Relaxed surfaces of Ta3Sc5N10 (C2/m)

Miller indices refer to the conventional cell with roughly a = 5.5 Å, b = 15.7 Å, c = 5.5 Å, beta = 109.7°. A slab's termination, or an adsorbate's site, needn't be the most stable one. Unless it was free, the lattice is the bulk crystal's, which may come from another functional.

A (151) slab (50 N, 25 Sc and 15 Ta atoms), relaxed in r2SCAN with the first 18 atoms held:
90
Lattice="8.9092 0 0 -2.1008 11.0573 0 0 0 24.0153" pbc="T T F"
N 0.094 4.483 11.873
N 6.834 6.536 11.92
N 4.429 8.884 11.939
N 2.227 11.051 11.894
Ta 4.404 2.113 11.985
N 2.329 2.223 12.031
Ta 2.202 4.347 12.008
Sc 6.657 4.347 12.008
N 2.075 6.471 11.985
Ta 0 6.581 12.031
Sc 6.707 8.745 11.983
Sc 2.253 8.809 12.048
Sc 0.051 10.942 11.967
Sc 4.505 11.006 12.033
N 6.479 2.158 12.096
N 4.31 4.21 12.143
N 0.076 8.7 12.121
N 6.783 10.867 12.076
N 4.428 4.49 7.32
N 0.181 8.991 7.388
Sc -0.16 2.076 7.536
Sc 6.697 4.448 7.543
N 2.286 2.079 7.594
Sc 4.521 2.283 7.614
Sc 2.225 4.458 7.566
Sc 6.959 8.802 7.615
N 6.614 2.386 7.658
N 0.052 4.208 7.705
N 2.402 6.629 7.706
N 4.397 8.604 7.696
N 2.165 10.828 7.654
N -1.883 10.937 7.67
Ta 4.455 6.555 7.804
N 6.547 6.597 7.773
Ta 2.117 8.804 7.753
Ta 0.101 11.051 7.796
N 2.164 0.087 9.747
N -0.076 2.214 9.654
Ta -0.002 4.264 9.701
N 4.496 6.702 9.697
N 2.366 8.781 9.707
N 4.46 2.08 9.846
Sc 2.249 2.23 9.785
Sc 6.635 2.173 9.75
N 2.072 4.383 9.849
N 6.835 4.467 9.793
Ta 6.849 6.547 9.764
Sc 2.227 6.57 9.828
N 6.57 8.719 9.756
Ta 4.551 8.864 9.769
Sc 2.363 11.01 9.76
Sc 6.743 11.054 9.827
N -0.092 6.474 9.926
N 4.572 10.918 9.906
N 4.496 2.22 14.089
N 6.64 8.833 14.109
Sc 2.177 2.123 14.188
N 6.479 4.227 14.222
N 2.332 4.311 14.167
Sc 2.155 6.464 14.23
N -0.056 6.613 14.169
Sc 4.47 8.697 14.188
Ta 6.661 10.887 14.246
N -0.092 1.992 14.318
Ta 6.464 2.147 14.251
Ta 4.406 4.429 14.314
Sc 6.679 6.52 14.265
N 2.24 8.607 14.268
Sc -0.06 8.741 14.255
N -0.063 10.97 14.309
N 4.642 11.032 14.259
N 4.48 6.48 14.361
Ta -0.051 2.139 16.212
N 6.766 2.097 16.242
Ta 2.203 8.7 16.22
N 0.007 0.09 16.319
N 2.002 2.064 16.309
N 4.352 4.486 16.31
N 4.186 8.814 16.346
Ta 0.186 10.947 16.262
Sc 2.179 4.236 16.449
N 6.699 6.308 16.358
Sc -0.117 6.411 16.401
N 2.118 6.615 16.421
N 0.138 8.923 16.361
Sc 4.253 10.949 16.4
Sc 6.616 4.246 16.472
Sc 4.564 6.617 16.479
N 2.123 10.76 16.627
N -0.024 4.204 16.696

A (10-1) slab (50 N, 25 Sc and 15 Ta atoms), relaxed in r2SCAN with the first 18 atoms held:
90
Lattice="6.2915 0 0 0 15.5475 0 0 0 24.1114" pbc="T T F"
N 4.742 1.477 11.904
N 4.596 7.774 11.94
N 4.742 14.071 11.904
N 1.773 4.632 12.003
N 1.773 10.915 12.003
Sc 0.072 0 12.056
Ta 3.217 0 12.056
Sc 3.217 3.074 12.056
Sc 0.072 3.166 12.056
N 4.662 4.632 12.108
Ta 3.217 6.187 12.056
Ta 3.217 9.361 12.056
N 4.662 10.915 12.108
Sc 0.072 12.381 12.056
Sc 3.217 12.473 12.056
N 1.693 1.477 12.207
N 1.838 7.774 12.171
N 1.693 14.071 12.207
N 1.049 7.774 7.099
N 1.473 1.435 7.443
N 1.473 14.113 7.443
Sc 0.056 3.07 7.628
Sc 3.187 3.302 7.587
N 4.874 4.616 7.55
Ta 0.03 6.192 7.605
Ta 0.03 9.355 7.605
N 4.874 10.932 7.55
Sc 3.187 12.245 7.587
Sc 0.056 12.478 7.628
N 4.734 1.503 7.745
N 1.442 4.619 7.702
N 1.442 10.928 7.702
N 4.734 14.045 7.745
Ta 0.157 0 7.847
Sc 3.072 0 7.783
N 4.815 7.774 7.767
N 0.002 6.283 9.58
Ta 4.567 7.774 9.621
N 0.002 9.265 9.58
N 3.314 3.156 9.731
N 3.314 12.391 9.731
N 6.171 0 9.758
Ta 4.718 1.655 9.803
Sc 1.604 4.633 9.807
Sc 4.761 4.723 9.792
Sc 4.761 10.825 9.792
Sc 1.604 10.914 9.807
Ta 4.718 13.892 9.803
N 3.379 0 9.937
N 6.19 3.129 9.87
N 6.19 12.418 9.87
N 3.177 6.301 9.98
N 3.177 9.247 9.98
Sc 1.447 7.774 10.114
Sc 4.988 7.774 13.998
N 3.257 6.301 14.132
N 3.257 9.247 14.132
N 3.056 0 14.175
N 0.244 3.129 14.241
N 0.244 12.418 14.241
Ta 1.716 1.655 14.309
Sc 4.831 4.633 14.304
Sc 1.673 4.723 14.32
Sc 1.673 10.825 14.32
Sc 4.831 10.914 14.304
Ta 1.716 13.892 14.309
N 0.264 0 14.353
N 3.121 3.156 14.381
N 3.121 12.391 14.381
N 0.141 6.283 14.531
Ta 1.867 7.774 14.49
N 0.141 9.265 14.531
Sc 3.362 0 16.328
Ta 6.278 0 16.264
N 1.62 7.774 16.344
N 1.701 1.503 16.366
N 4.992 4.619 16.41
N 4.992 10.928 16.41
N 1.701 14.045 16.366
Sc 0.087 3.07 16.484
Sc 3.248 3.302 16.525
Ta 0.113 6.192 16.507
Ta 0.113 9.355 16.507
Sc 3.248 12.245 16.525
Sc 0.087 12.478 16.484
N 1.56 4.616 16.561
N 1.56 10.932 16.561
N 4.962 1.435 16.668
N 4.962 14.113 16.668
N 5.385 7.774 17.013
